Relaxed crystal structures

Ru7B3 (P63mc), relaxed in PBE:
{"group": "P6_3mc", "cell": {"a": 7.498, "c": 4.734}, "sites": [["Ru", "2b", "1/3", "2/3", 0], ["Ru", "6c", 0.1216, 0.8784, 0.1706], ["Ru", "6c", 0.4568, 0.5432, 0.4973], ["B", "6c", 0.1896, 0.8104, 0.7604]]}

ZrTa2B4 (Immm), relaxed in PBE:
{"group": "Immm", "cell": {"a": 3.38, "b": 14.201, "c": 3.171}, "sites": [["Zr", "2c", 0.5, 0.5, 0], ["Ta", "4g", 0, 0.1863, 0], ["B", "4g", 0, 0.3651, 0], ["B", "4h", 0, 0.4343, 0.5]]}

TaNbB2 (Amm2), relaxed in PBE:
{"group": "Amm2", "cell": {"a": 3.166, "b": 3.3, "c": 8.738}, "sites": [["Ta", "2a", 0, 0, 0.1453], ["B", "2a", 0, 0, 0.4412], ["Nb", "2b", 0.5, 0, 0.8546], ["B", "2b", 0.5, 0, 0.5591]]}

ZrWB2 (Amm2), relaxed in PBE:
{"group": "Amm2", "cell": {"a": 3.173, "b": 3.293, "c": 9.01}, "sites": [["W", "2a", 0, 0, 0.138], ["B", "2a", 0, 0, 0.4552], ["Zr", "2b", 0.5, 0, 0.8508], ["B", "2b", 0.5, 0, 0.5605]]}

Ta3Nb2B6 (Amm2), relaxed in PBE:
{"group": "Amm2", "cell": {"a": 3.307, "b": 3.154, "c": 22.784}, "sites": [["Nb", "2a", 0, 0, 0], ["Ta", "2a", 0, 0, 0.6142], ["Ta", "2a", 0, 0, 0.3856], ["Ta", "2b", 0.5, 0, 0.1943], ["Nb", "2b", 0.5, 0, 0.8055], ["B", "2b", 0.5, 0, 0.5397], ["B", "2b", 0.5, 0, 0.4602], ["B", "2b", 0.5, 0, 0.0824], ["B", "2b", 0.5, 0, 0.9177], ["B", "2a", 0, 0, 0.7267], ["B", "2a", 0, 0, 0.2726]]}
